Relaxed point defects in Rb3Hg2Cl2F5 (I4/mmm)

Each is one defect in a periodic cell, named by the atoms that it adds and removes. Nearby atoms may have rearranged, and its site needn't be the most stable one. Unless it was free, the lattice is the bulk crystal's, which may come from another functional.

F in place of one Hg atom (Cl10F26Hg9Rb15, charge -2, atomic moments summing to 0.9 μB), loosely relaxed in r2SCAN:
60
Lattice="4.6639 9.3278 0 9.3278 -4.6639 0 -2.332 -2.332 -12.1133" pbc="T T T"
F 4.519 -4.468 -12.087
Rb 2.291 -2.415 -12.088
Rb 6.81 -2.366 -12.089
F 4.716 4.923 -12.094
F 9.599 0.389 -11.793
F 7.012 -4.625 -10.104
F 9.242 -2.328 -10.109
F 6.977 0.028 -10.067
Hg 4.668 0.057 -9.971
F 4.77 2.349 -10.016
Hg 4.69 -4.599 -9.852
F 0.076 -2.314 -9.894
F 4.679 -2.29 -9.866
Hg 0.026 0.022 -9.931
F 2.36 0.033 -9.913
F 2.419 4.607 -9.904
Hg 4.717 4.668 -9.874
F 7.023 4.733 -9.935
F 9.306 2.448 -9.837
Hg 9.348 0.051 -9.736
Rb 6.994 -2.312 -8.157
Rb 11.715 2.368 -8.203
Rb 2.351 -2.283 -8.077
Rb 2.387 2.334 -8.142
Rb 7.015 2.393 -8.087
Cl 0.004 0.082 -7.4
Cl 4.722 0.054 -7.384
Cl 9.298 -0.045 -7.311
Cl 4.696 4.655 -7.334
Cl 9.375 4.723 -7.316
Cl 11.652 2.315 -5.117
Cl 7.158 -2.257 -4.9
Cl 2.281 2.243 -4.881
Cl 2.457 -2.547 -4.839
Cl 6.921 2.425 -4.804
Rb 4.661 -0.139 -4.116
Rb -0.123 -0.221 -4.017
Rb 9.489 0.157 -3.954
Rb 9.636 4.556 -4.032
Rb 4.455 4.843 -4.015
Hg 7.057 -2.281 -2.294
F 2.257 -0.104 -2.317
F 7.113 -0.037 -2.276
Hg 2.318 2.16 -2.301
F 4.635 -2.441 -2.163
Hg 6.809 2.371 -2.249
Hg 7.018 6.828 -2.247
F 4.808 7.061 -2.153
F 4.626 1.809 -2.141
F 2.475 4.362 -2.138
F 11.78 4.865 -2.122
F 8.96 2.866 -2.006
F 9.369 -2.29 -1.896
F 6.378 4.612 -1.884
F 10.589 1.506 -1.817
Rb 4.718 9.222 -0.182
Rb 4.235 5.139 -0.129
F 6.854 1.874 -0.018
F 2.463 2.001 0.001
Rb 9.805 4.585 -0.034

Cl in place of one Rb atom (Cl11F25Hg10Rb14, charge -2), loosely relaxed in r2SCAN:
60
Lattice="4.6639 9.3278 0 9.3278 -4.6639 0 -2.332 -2.332 -12.1133" pbc="T T T"
F 4.598 -4.205 -12.102
Rb 2.396 -2.25 -12.071
F 0.057 0.341 -12.09
F 5.878 4.435 -12.098
Hg 4.629 4.762 -10.204
F 2.309 0.203 -10.062
F 4.72 2.347 -10.124
F 6.948 -0.029 -9.952
F 9.098 2.34 -10.029
Hg 4.601 -4.645 -9.898
F 6.918 -4.504 -9.946
F 9.174 -2.334 -9.886
Hg -0.053 0.009 -9.867
Hg 9.304 0.017 -9.919
Hg 4.607 0.054 -9.883
F 4.552 -2.261 -9.801
F 0.347 -2.216 -9.804
F 2.217 4.329 -9.791
F 7.002 4.789 -9.615
Rb 11.646 2.312 -8.382
Rb 6.941 -2.303 -8.063
Rb 6.913 2.397 -8.146
Rb 2.234 2.281 -8.033
Rb 2.337 -2.341 -7.873
Cl 4.542 4.66 -7.558
Cl -0.08 -0.027 -7.282
Cl 4.62 0.072 -7.323
Cl 9.25 0.102 -7.344
Cl 9.396 4.595 -7.312
Cl 11.605 2.413 -4.861
Cl 7.085 -2.386 -4.788
Cl 2.229 2.301 -4.791
Cl 6.957 2.443 -4.835
Cl 2.257 -2.309 -4.546
Rb 4.552 4.645 -4.233
Rb 4.71 0.032 -4.1
Rb 9.265 0.055 -4.068
Rb 9.284 4.729 -4.015
Rb -0.009 -0.034 -3.727
F 4.69 -2.234 -2.462
F 4.549 6.615 -2.375
F 6.947 0.084 -2.285
Hg 11.646 2.338 -2.277
Hg 6.949 2.412 -2.271
Hg 6.95 -2.313 -2.193
F 9.258 -2.182 -2.169
F 2.716 0.139 -2.237
Hg 2.282 2.345 -2.205
F 9.297 2.346 -2.22
F 4.646 2.596 -2.153
F 2.141 4.65 -2.227
F 11.462 4.668 -2.121
F 7.091 4.697 -1.982
Hg 6.975 7.092 -1.907
Rb 9.302 -0.056 -0.005
F 7.044 2.125 -0.023
F 11.4 2.063 -0.035
Rb 9.362 4.31 -0.025
Rb 4.476 4.723 -0.037
Cl 5.52 8.241 -0.032

Cl in place of one Hg atom (Cl11F25Hg9Rb15, charge -1), loosely relaxed in r2SCAN:
60
Lattice="4.6639 9.3278 0 9.3278 -4.6639 0 -2.332 -2.332 -12.1133" pbc="T T T"
Rb 6.897 -2.649 -12.077
Rb 2.244 -2.341 -12.088
Rb 6.952 2.686 -12.11
F 4.726 4.73 -12.064
F 4.552 -4.524 -12.05
F -0.107 -0.101 -12.033
F 9.846 -0.001 -12.038
F 9.284 -2.286 -10.094
F 2.375 0.043 -10.1
F 4.713 2.322 -10.071
F 9.264 2.287 -10.077
F 6.968 -4.683 -9.983
F 4.681 -2.306 -9.96
Hg 4.692 0.011 -9.953
F 7.028 0.002 -9.971
F 0.059 -2.341 -9.949
Hg 0.014 0.009 -9.859
F 2.303 4.633 -9.93
F 6.983 4.673 -9.948
Hg 4.648 -4.679 -9.846
Hg 9.316 -0.001 -9.758
Hg 4.637 4.664 -9.849
Rb 11.675 2.328 -8.182
Rb 2.341 -2.312 -8.122
Rb 6.975 -2.337 -8.126
Rb 2.347 2.332 -8.146
Rb 6.99 2.319 -8.095
Cl 4.663 0.023 -7.387
Cl 0.034 0.052 -7.383
Cl 9.298 4.646 -7.353
Cl 9.284 -0.02 -7.256
Cl 4.68 4.615 -7.34
Cl 11.578 2.374 -4.992
Cl 2.386 -2.382 -4.851
Cl 7.023 -2.205 -4.877
Cl 2.291 2.191 -4.876
Cl 6.924 2.423 -4.743
Rb 4.637 0.008 -4.059
Rb 9.53 0.035 -3.973
Rb 9.486 4.633 -4.017
Rb 4.436 4.868 -4.001
Rb -0.222 -0.169 -3.925
Hg 6.984 -2.23 -2.293
Hg 2.309 2.235 -2.283
F 9.341 2.327 -2.34
Hg 6.9 2.366 -2.28
Hg 6.989 6.969 -2.285
F 4.592 -2.149 -2.102
F 2.289 0 -2.065
F 7.115 0.004 -2.14
F 2.429 4.405 -2.124
F 11.585 4.934 -2.105
F 4.796 6.959 -2.105
F 9.31 -2.393 -2.026
F 4.644 2.138 -1.952
F 7.156 4.651 -1.982
Cl 10.772 2.323 -1.133
F 7.149 2.227 -0.089
Rb 4.569 4.682 -0.122
Rb 4.644 9.276 -0.103

Rb in place of one F atom (Cl10F24Hg10Rb16, charge +2), loosely relaxed in r2SCAN:
60
Lattice="4.6639 9.3278 0 9.3278 -4.6639 0 -2.332 -2.332 -12.1133" pbc="T T T"
F 4.682 -4.899 -12.108
Rb 6.714 -2.636 -12.086
Rb 9.057 0.006 -12.055
F 4.47 4.612 -12.103
F 0.026 -2.256 -10.158
F 6.979 -4.631 -10.083
F 4.612 -2.397 -10.115
F 9.482 -2.105 -10.097
F 2.422 0.004 -10.144
F 2.065 4.748 -10.14
F 6.921 4.66 -10.108
F 9.288 2.079 -10.027
F 4.647 2.315 -10.016
Hg 4.582 -4.794 -9.891
Hg 4.796 -0.063 -9.886
F 7.208 -0.093 -9.909
Hg 0.073 0.149 -9.938
Hg 4.559 4.711 -9.901
Hg 9.488 -0.012 -8.999
Rb 11.764 2.481 -8.405
Rb 2.311 -2.336 -8.208
Rb 6.851 -2.482 -8.116
Rb 2.459 2.211 -8.1
Rb 6.874 2.322 -8.085
Cl 0.049 0.076 -7.463
Cl 4.668 -0.098 -7.377
Cl 9.217 4.55 -7.426
Cl 4.527 4.727 -7.443
Cl 8.8 -0.22 -6.766
Cl 11.485 2.484 -5.338
Cl 6.916 -2.42 -4.672
Cl 2.203 -2.276 -4.748
Cl 7.025 2.258 -4.655
Cl 2.411 2.446 -4.709
Rb 0.085 0.176 -4.097
Rb 4.777 4.59 -4.027
Rb 9.201 4.7 -4.025
Rb 4.663 -0.028 -3.939
Rb 9.323 -0.031 -3.718
Hg 11.827 2.369 -2.99
Hg 6.871 7.055 -2.251
Hg 6.93 -2.469 -2.216
Hg 7.11 2.291 -2.19
Hg 2.403 2.444 -2.231
F 9.59 2.369 -2.151
F 9.339 -2.354 -2.082
F 2.32 0.051 -2.055
F 6.954 4.696 -2.1
F 4.572 -2.335 -2.034
F 6.965 -0.075 -1.969
F 4.726 2.331 -1.97
F 11.718 4.452 -1.962
F 2.432 4.919 -2.028
F 4.468 7.024 -1.889
Rb 0.184 0.198 -0.065
Rb 4.64 -0.018 -0.012
F 7.435 2.397 -0.006
F 2.226 2.584 -0.03
Rb 4.858 4.528 -0.001
Rb 9.028 4.944 -0.018

Rb in place of one F atom (Cl10F24Hg10Rb16, charge -2), loosely relaxed in r2SCAN:
60
Lattice="4.6639 9.3278 0 9.3278 -4.6639 0 -2.332 -2.332 -12.1133" pbc="T T T"
Rb 2.337 -2.285 -12.072
Rb 6.985 2.723 -12.052
Rb 7.057 -4.82 -11.65
F -0.864 -2.498 -10.212
F 7.1 0.698 -10.172
F 2.25 3.946 -10.181
F 5.437 -2.136 -10.123
F 8.643 -2.104 -10.128
F 9.947 2.03 -10.137
F 2.75 -0.297 -9.973
F 6.616 5.04 -9.998
Hg 4.947 0.041 -9.81
Hg 9.32 -0.049 -9.828
Hg 4.409 4.685 -9.806
Hg 4.51 -4.63 -9.69
Hg 0.215 -0.009 -9.683
F 4.709 2.364 -9.741
Rb 2.358 -2.311 -7.97
Rb 2.35 2.111 -8.048
Rb 7.039 2.555 -8.034
Rb 7.045 -2.554 -7.912
Rb 11.575 2.573 -7.932
Cl 4.856 -0.038 -7.19
Cl 9.361 -0.029 -7.223
Cl 4.471 4.74 -7.223
Cl 0.028 -0.051 -6.72
Cl 9.243 4.763 -6.713
Cl 7.013 -2.269 -4.753
Cl 2.341 2.305 -4.826
Cl 6.99 2.277 -4.837
Cl 11.675 2.317 -4.784
Cl 2.318 -2.259 -4.744
Rb 4.697 4.6 -4.068
Rb 4.664 0.003 -4
Rb 9.334 0.026 -4.024
Rb 9.363 4.772 -3.759
Rb -0.035 -0.021 -3.749
Hg 2.381 2.304 -2.391
Hg 6.962 -2.271 -2.342
F 4.738 2.246 -2.25
Hg 11.652 2.303 -2.331
Hg 7.016 2.367 -2.311
Hg 6.969 6.983 -2.256
F 9.343 -2.267 -2.229
F 9.323 2.504 -2.246
F 2.15 4.649 -2.158
F 6.976 4.665 -2.222
F 4.651 6.623 -2.203
F 4.587 -2.13 -2.109
F 7.162 0.091 -2.062
F 11.748 4.65 -1.996
F 2.119 -0.053 -1.929
F 2.702 2.305 -0.285
F 6.727 -2.233 -0.245
Rb 9.307 0.768 -0.151
F 11.607 2.261 -0.14
F 7.079 2.581 -0.069
Rb 4.588 8.339 -0.117
Rb 4.745 4.31 -0.034
F 6.915 6.702 -0.041

Rb in place of one F atom (Cl10F24Hg10Rb16, charge -1, atomic moments summing to 0.8 μB), relaxed in r2SCAN:
60
Lattice="4.6639 9.3278 0 9.3278 -4.6639 0 -2.332 -2.332 -12.1133" pbc="T T T"
Rb 6.955 2.612 -12.098
Rb 7.046 -4.809 -11.63
F -0.765 -2.381 -10.194
F 7.084 0.562 -10.161
F 5.318 -2.201 -10.124
F 8.715 -2.243 -10.122
F 9.834 2.13 -10.142
F 2.263 4.063 -10.123
F 6.719 5.028 -9.99
F 2.624 -0.26 -9.944
Hg 9.315 -0.064 -9.85
Hg 4.872 0.024 -9.821
F 4.711 2.362 -9.794
Hg 4.481 4.719 -9.825
Hg 4.484 -4.616 -9.712
Hg 0.237 -0.005 -9.697
Rb 7.028 2.48 -8.056
Rb 2.4 2.197 -8.015
Rb 7.023 -2.448 -7.913
Rb 2.379 -2.321 -7.949
Rb 11.556 2.447 -7.945
Cl 9.353 -0.046 -7.278
Cl 4.544 4.746 -7.259
Cl 4.815 -0.029 -7.225
Cl 0.006 -0.047 -6.945
Cl 9.299 4.723 -6.883
Cl 2.314 -2.25 -4.763
Cl 2.337 2.279 -4.775
Cl 7.014 2.307 -4.834
Cl 11.671 2.338 -4.792
Cl 7.014 -2.297 -4.737
Rb 4.679 4.607 -4.055
Rb 4.688 0.005 -4.004
Rb 9.335 0.01 -4.024
Rb -0.024 0.006 -3.844
Rb 9.344 4.748 -3.847
Hg 6.963 -2.296 -2.292
Hg 2.374 2.307 -2.296
Hg 11.653 2.308 -2.322
Hg 7.013 2.367 -2.305
Hg 6.972 6.997 -2.258
F 9.34 -2.264 -2.196
F 4.72 2.246 -2.209
F 9.328 2.541 -2.19
F 2.17 4.652 -2.152
F 6.995 4.671 -2.187
F 4.653 6.65 -2.182
F 4.6 -2.168 -2.122
F 7.139 0.076 -2.057
F 11.781 4.641 -2.005
F 2.083 -0.034 -1.906
F 6.712 -2.264 -0.157
Rb 9.302 0.759 -0.127
F 11.629 2.231 -0.1
F 2.709 2.346 -0.139
Rb 4.588 8.37 -0.088
Rb 4.706 0.046 -0.005
F 7.032 2.53 -0.043
Rb 4.775 4.402 -0.041
F 6.931 6.747 -0.021

Rb in place of one Cl atom (Cl9F25Hg10Rb16, charge +2), loosely relaxed in r2SCAN:
60
Lattice="4.6639 9.3278 0 9.3278 -4.6639 0 -2.332 -2.332 -12.1133" pbc="T T T"
F 4.698 4.567 -12.054
Rb 6.832 -2.394 -12.004
F 4.914 0.034 -12.016
Rb 2.594 2.223 -12.014
F 8.568 -0.106 -11.9
Rb 6.83 2.388 -11.936
F -0.003 -2.243 -10.264
F 2.217 4.695 -10.279
F 6.967 -4.637 -10.16
F 4.608 -2.465 -10.077
F 2.324 -0.043 -10.081
F 9.151 2.317 -9.989
F 6.963 4.668 -9.952
Hg 4.612 -4.731 -9.916
Hg 0.011 0.039 -9.937
F 4.622 2.319 -9.895
Hg 4.591 4.677 -9.85
Hg 4.662 -0.066 -9.78
F 9.333 -2.357 -9.73
Hg 9.282 -0.027 -9.743
F 6.978 -0.075 -9.582
Rb 11.64 2.345 -8.645
Rb 2.319 -2.397 -8.106
Rb 6.982 -2.398 -7.99
Rb 2.306 2.253 -8.026
Rb 6.914 2.314 -7.997
Cl 4.456 4.827 -7.356
Cl -0.163 -0.233 -7.321
Cl 4.549 -0.108 -7.271
Cl 9.442 4.487 -7.283
Cl 9.581 0.162 -7.199
Rb 11.299 2.379 -5.189
Cl 6.899 -2.36 -4.693
Cl 2.202 -2.226 -4.69
Cl 7.096 2.238 -4.709
Cl 2.484 2.413 -4.685
Rb 0.193 0.202 -4.019
Rb 4.917 4.559 -3.982
Rb 9.092 4.854 -3.957
Rb 9.173 -0.187 -3.911
Rb 4.686 0.019 -3.885
F 11.692 4.251 -3.053
F 2.421 5.165 -3.065
F 9.497 2.348 -2.566
Hg 6.973 -2.48 -2.25
Hg 7.127 2.285 -2.154
Hg 2.426 2.53 -2.232
Hg 6.96 7.069 -2.165
F 9.369 -2.329 -2.064
F 4.627 -2.323 -2.021
F 7.02 -0.046 -1.955
F 2.395 0.103 -1.986
F 4.77 2.393 -1.982
F 7.016 4.66 -2.015
F 4.595 7.147 -1.972
Hg 11.684 2.378 -1.79
F 7.018 -2.861 -0.142
Rb 0.182 0.14 -0.116
F 2.334 2.962 -0.119
Rb 4.688 -0.034 -0.001

Rb in place of one Hg atom (Cl10F25Hg9Rb16, charge -1), loosely relaxed in r2SCAN:
60
Lattice="4.6639 9.3278 0 9.3278 -4.6639 0 -2.332 -2.332 -12.1133" pbc="T T T"
F 4.68 -4.485 -12.09
Rb 2.338 -2.33 -12.112
Rb 6.985 -2.325 -12.08
F 0.014 -0.167 -12.091
F 4.52 -0.003 -12.093
Rb 2.332 2.333 -12.093
Rb 6.976 2.344 -12.095
F 4.811 4.649 -12.094
F 9.325 -0.042 -11.74
F 6.996 -4.644 -10.07
F 9.315 -2.385 -9.96
F 0.028 -2.337 -10.018
F 4.656 -2.324 -9.974
F 2.334 0.014 -9.984
F 6.941 -0.01 -9.961
F 4.673 2.327 -10.031
F 9.3 2.375 -10.008
F 2.38 4.632 -9.988
F 7 4.663 -10.003
Hg 4.664 -4.65 -9.868
Hg 0.002 -0.014 -9.865
Hg 4.648 0.003 -9.86
Hg 4.681 4.658 -9.866
Hg 9.323 -0.005 -9.647
Rb 11.676 2.343 -8.25
Rb 6.977 -2.354 -8.126
Rb 2.331 -2.33 -8.126
Rb 2.348 2.325 -8.126
Rb 6.986 2.341 -8.131
Cl 0.009 0.002 -7.344
Cl 4.658 0.006 -7.326
Cl 9.306 -0.009 -7.253
Cl 4.683 4.651 -7.345
Cl 9.315 4.673 -7.349
Cl 11.645 2.315 -5.181
Cl 2.4 -2.356 -4.863
Cl 7.036 -2.279 -4.857
Cl 2.304 2.283 -4.859
Cl 6.954 2.349 -4.857
Rb 4.667 0 -4.059
Rb -0.055 -0.064 -4.039
Rb 9.388 0.053 -3.969
Rb 9.387 4.603 -4.032
Rb 4.613 4.72 -4.033
Hg 7.02 -2.237 -2.279
Hg 2.321 2.237 -2.281
Hg 6.904 2.353 -2.28
Hg 7.098 6.976 -2.285
F 4.678 -2.287 -2.137
F 9.336 -2.327 -2.096
F 2.372 -0.009 -2.143
F 6.941 0.007 -2.142
F 4.661 2.279 -2.142
F 9.1 2.271 -2.064
Rb 11.664 2.337 -2.138
F 2.4 4.433 -2.056
F 7.014 4.664 -2.113
F 4.902 7.041 -2.096
F 11.623 4.9 -2.047
Rb 0.022 0.028 -0.021

Hg in place of one F atom (Cl10F24Hg11Rb15, charge +1), loosely relaxed in r2SCAN:
60
Lattice="4.6639 9.3278 0 9.3278 -4.6639 0 -2.332 -2.332 -12.1133" pbc="T T T"
F 4.683 -4.745 -12.11
Rb 6.781 -2.527 -12.084
F 4.749 0.029 -12.111
F 6.988 -4.649 -10.051
F 4.649 -2.369 -10.052
F 0.009 -2.288 -10.09
F 2.373 0.004 -10.059
F 6.949 4.667 -10.075
F 9.336 -2.273 -10.026
F 7.043 -0.035 -9.999
F 4.665 2.326 -10.012
F 9.282 2.263 -10.005
F 2.26 4.67 -10.013
Hg 4.619 -4.714 -9.871
Hg 4.707 -0.031 -9.857
Hg 0.031 0.056 -9.878
Hg 4.612 4.69 -9.88
Hg 9.31 -0.013 -9.424
Rb 11.691 2.391 -8.261
Rb 2.326 -2.326 -8.151
Rb 6.948 -2.396 -8.081
Rb 2.392 2.303 -8.091
Rb 6.934 2.358 -8.088
Cl 0.021 0.033 -7.366
Cl 9.287 4.625 -7.36
Cl 4.63 4.703 -7.367
Cl 4.685 -0.034 -7.331
Cl 9.301 -0.03 -7.04
Cl 11.674 2.354 -5.086
Cl 6.969 -2.362 -4.753
Cl 2.308 -2.294 -4.788
Cl 7.025 2.297 -4.752
Cl 2.369 2.371 -4.76
Rb 4.668 -0.002 -3.967
Rb 0.039 0.062 -4.037
Rb 4.725 4.64 -4.03
Rb 9.268 4.695 -4.03
Rb 9.295 -0.056 -3.853
Hg 11.666 2.343 -2.697
Hg 6.947 7.029 -2.259
Hg 6.959 -2.384 -2.24
Hg 7.045 2.305 -2.239
Hg 2.372 2.385 -2.246
F 4.617 -2.323 -2.051
F 9.331 -2.338 -2.069
F 2.335 0.04 -2.067
F 9.392 2.317 -2.103
F 11.637 4.608 -2.11
F 2.381 4.734 -2.103
F 6.997 4.671 -2.107
F 4.61 7.033 -2.129
F 6.981 -0.043 -2.026
F 4.709 2.326 -2.047
Rb 4.657 0.005 -0.001
Rb 0.215 0.212 -0.035
Hg 11.67 2.335 -0.004
F 2.327 2.402 -0.007
Rb 4.879 4.458 -0.004
Rb 9.113 4.868 -0.002
F 6.908 6.966 -0.006

Hg in place of one F atom (Cl10F24Hg11Rb15, charge +3), loosely relaxed in r2SCAN:
60
Lattice="4.6639 9.3278 0 9.3278 -4.6639 0 -2.332 -2.332 -12.1133" pbc="T T T"
F 4.658 -4.867 -12.108
Rb 6.641 -2.76 -12.073
F 4.771 -0.021 -12.111
F 9.344 -1.657 -10.655
F 9.308 1.72 -10.674
F 7.118 0.005 -10.278
F 0.148 -2.243 -10.105
F 2.363 0.163 -10.142
F 7.001 4.603 -10.081
F 6.995 -4.712 -10.02
F 4.627 -2.436 -10.026
Hg 0.068 0.152 -9.967
F 4.679 2.355 -9.973
Hg 4.629 -4.859 -9.912
Hg 4.704 -0.04 -9.894
Hg 4.673 4.733 -9.872
F 2.306 4.793 -9.818
Hg 9.441 0.17 -9.145
Rb 2.376 -2.331 -8.182
Rb 12.004 2.471 -8.208
Rb 6.763 -2.508 -8.073
Rb 6.823 2.293 -8.039
Rb 2.531 2.402 -8.034
Cl 0.108 0.277 -7.526
Cl 9.322 4.287 -7.484
Cl 4.681 -0.071 -7.408
Cl 4.757 4.747 -7.352
Cl 8.96 -0.376 -6.92
Cl 11.257 2.047 -5.173
Cl 2.402 -2.271 -4.814
Cl 7.001 -2.67 -4.636
Cl 7.03 2.236 -4.645
Cl 2.435 2.596 -4.617
Rb 0.332 0.142 -4.159
Rb 9.138 4.649 -4.075
Rb 4.719 -0.03 -3.964
Rb 4.828 4.715 -4.034
Rb 9.228 -0.083 -3.714
Hg 11.819 2.572 -2.959
Hg 6.998 7.073 -2.27
F 4.639 7.174 -2.263
Hg 6.966 -2.531 -2.198
Hg 7.008 2.298 -2.191
Hg 2.383 2.464 -2.177
F 9.328 -2.454 -2.074
F 4.661 -2.399 -2.055
F 2.45 0.072 -2.081
F 6.982 4.713 -2.139
F 6.945 -0.116 -2.021
F 4.669 2.475 -1.943
F 9.456 2.432 -1.825
F 11.586 0.607 -1.619
F 11.642 4.109 -1.414
Rb 0.218 0.02 -0.022
Rb 4.704 0.026 -0.005
Hg 10.878 2.237 -0.029
F 2.106 2.555 -0.006
Rb 4.837 4.692 -0.006
Rb 8.95 4.962 -0.005
F 6.805 7.004 -0.002

Hg in place of one F atom (Cl10F24Hg11Rb15, charge -1), loosely relaxed in r2SCAN:
60
Lattice="4.6639 9.3278 0 9.3278 -4.6639 0 -2.332 -2.332 -12.1133" pbc="T T T"
F 4.424 -4.288 -12.112
Rb 6.66 -2.401 -12.085
F 0.226 -0.374 -12.111
F 4.251 -0.23 -12.105
Rb 2.394 2.011 -12.102
F 0.102 2.153 -10.174
F 9.198 2.52 -10.158
F 2.493 4.727 -10.208
F 6.977 -4.656 -10.146
F 6.794 -0.163 -10.143
F 4.687 2.324 -10.137
Hg 4.642 -4.627 -9.853
F -0.002 -2.307 -9.881
Hg -0.018 -0.029 -9.862
Hg 4.614 0.002 -9.859
Hg 4.672 4.653 -9.866
F 4.622 -2.364 -9.829
F 2.345 -0.001 -9.819
F 6.943 4.675 -9.841
Hg 9.288 0.001 -9.547
Rb 11.615 2.319 -8.272
Rb 6.97 -2.328 -8.112
Rb 2.287 2.342 -8.128
Rb 6.983 2.345 -8.114
Rb 2.297 -2.332 -8.044
Cl -0.081 0.022 -7.296
Cl 4.666 0.059 -7.289
Cl 4.593 4.619 -7.3
Cl 9.36 4.64 -7.281
Cl 9.278 0.008 -7.052
Cl 11.666 2.308 -5.087
Cl 2.306 -2.39 -4.815
Cl 7.043 -2.358 -4.815
Cl 2.268 2.357 -4.832
Cl 7.049 2.371 -4.819
Rb 4.671 -0.002 -4.066
Rb -0.001 -0.004 -3.998
Rb 4.656 4.65 -4.005
Rb 9.35 4.653 -3.98
Rb 9.346 0.01 -3.865
Hg 11.674 2.321 -2.597
F 4.631 -2.345 -2.266
F 2.364 0.033 -2.278
Hg 2.338 2.298 -2.257
F 4.699 2.313 -2.301
Hg 7.021 6.994 -2.256
Hg 6.996 -2.305 -2.246
F 6.984 -0.027 -2.239
Hg 6.966 2.34 -2.241
F 9.333 -2.317 -1.97
F 6.951 4.671 -1.984
F 4.843 7.189 -1.967
F 9.142 2.283 -1.886
F 2.481 4.473 -1.942
F 11.579 4.84 -1.939
Rb 4.649 -0.009 0.001
Rb 0.324 0.073 -0.03
Hg 11.654 2.33 -0.023
Rb 9.255 4.985 -0.011
F 7.361 7.211 -0.006

Hg in place of one F atom (Cl10F24Hg11Rb15, charge +2, atomic moments summing to 0.8 μB), loosely relaxed in r2SCAN:
60
Lattice="4.6639 9.3278 0 9.3278 -4.6639 0 -2.332 -2.332 -12.1133" pbc="T T T"
Hg 8.587 -0.185 -12.073
F 4.621 0.047 -12.109
F 4.607 4.675 -12.111
F 9.213 -2.145 -10.361
F 7.095 -0.074 -10.269
F 4.661 -2.368 -10.052
F 2.346 0.101 -10.055
F 9.225 2.178 -10.133
F 2.288 4.661 -10.147
F 6.963 -4.726 -10.022
F 0.019 -2.277 -10.044
F 4.721 2.348 -9.984
F 6.978 4.717 -10.036
Hg 4.617 -4.751 -9.867
Hg 4.694 -0.021 -9.89
Hg 0.019 0.102 -9.926
Hg 4.649 4.718 -9.865
Hg 9.476 0.007 -9.444
Rb 2.343 -2.297 -8.154
Rb 11.746 2.411 -8.183
Rb 6.927 -2.401 -8.125
Rb 2.468 2.305 -8.062
Rb 6.962 2.371 -8.074
Cl 4.761 -0.03 -7.403
Cl 0.043 0.137 -7.449
Cl 9.31 4.595 -7.375
Cl 4.64 4.714 -7.365
Cl 9.251 -0.075 -7.051
Cl 11.672 2.36 -4.973
Cl 2.33 -2.293 -4.789
Cl 7.012 -2.395 -4.745
Cl 7.109 2.29 -4.682
Cl 2.396 2.449 -4.715
Rb 0.112 0.079 -4.09
Rb 4.692 0.014 -3.986
Rb 4.778 4.647 -4.027
Rb 9.292 4.712 -4.042
Rb 9.317 -0.054 -3.841
Hg 11.793 2.36 -2.553
Hg 6.954 -2.427 -2.259
Hg 6.987 7.046 -2.272
Hg 7.03 2.308 -2.207
Hg 2.365 2.395 -2.228
F 9.312 -2.433 -2.106
F 4.64 -2.268 -2.087
F 2.363 0.04 -2.115
F 7.051 4.69 -2.122
F 6.983 -0.054 -2.045
F 4.685 2.403 -2.049
F 4.657 7.068 -1.992
F 11.454 4.532 -1.932
F 2.328 4.798 -1.89
F 9.413 2.153 -1.779
F 6.902 -2.446 -0.005
Rb 8.987 -0.497 -0.003
Rb 0.192 0.044 -0.021
Rb 4.653 0.046 -0.009
F 2.205 2.313 -0.013
Rb 4.878 4.599 -0.011
Rb 9.101 5.051 -0.001

Hg in place of one Cl atom (Cl9F25Hg11Rb15, charge +1), loosely relaxed in r2SCAN:
60
Lattice="4.6639 9.3278 0 9.3278 -4.6639 0 -2.332 -2.332 -12.1133" pbc="T T T"
Rb 2.369 -2.359 -12.103
F 4.944 0.052 -12.079
Rb 6.994 -2.314 -12.038
F 9.181 -0.198 -12.019
Rb 2.388 2.324 -12.047
Rb 6.934 2.357 -12.038
F 0.007 -2.306 -10.235
F 6.999 -4.644 -10.134
F 4.641 -2.367 -10.063
F 2.354 -0.019 -10.09
F 9.249 2.321 -10.079
F 2.323 4.629 -10.085
F 4.677 2.341 -9.955
F 6.969 4.681 -10.011
Hg 4.653 -4.678 -9.876
Hg 0.021 0.009 -9.899
Hg 4.65 4.679 -9.874
F 9.344 -2.344 -9.774
Hg 4.671 -0.015 -9.836
F 6.994 -0.038 -9.842
Hg 9.319 -0.01 -9.796
Rb 11.664 2.351 -8.519
Rb 2.359 -2.354 -8.122
Rb 2.341 2.325 -8.056
Rb 6.966 2.339 -8.059
Rb 7.013 -2.338 -8.049
Cl -0.064 -0.148 -7.347
Cl 4.624 -0.034 -7.302
Cl 9.462 0.141 -7.26
Cl 9.403 4.581 -7.331
Cl 4.582 4.798 -7.331
Hg 11.644 2.301 -5.115
Cl 6.946 -2.374 -4.723
Cl 2.306 -2.276 -4.728
Cl 2.401 2.349 -4.721
Cl 7.031 2.274 -4.721
Rb 9.247 -0.112 -3.953
Rb 0.088 0.102 -4
Rb 4.788 4.582 -3.972
Rb 9.23 4.743 -3.963
Rb 4.672 0.002 -3.937
F 9.414 2.334 -2.353
F 2.366 4.764 -2.437
F 11.685 4.576 -2.311
F 4.586 7.044 -2.296
Hg 6.981 -2.356 -2.217
Hg 7.037 2.313 -2.183
Hg 2.369 2.38 -2.205
Hg 6.974 7.021 -2.222
F 9.338 -2.353 -2.068
Hg 11.662 2.331 -2.147
F 6.992 4.655 -2.077
F 4.649 -2.32 -2.02
F 2.317 0.038 -1.983
F 7.029 -0.013 -1.989
F 4.703 2.309 -1.989
Rb 9.326 -4.618 -0.086
F 6.972 -2.535 -0.018
F 2.353 2.742 -0.021
F 6.839 6.893 -0.021
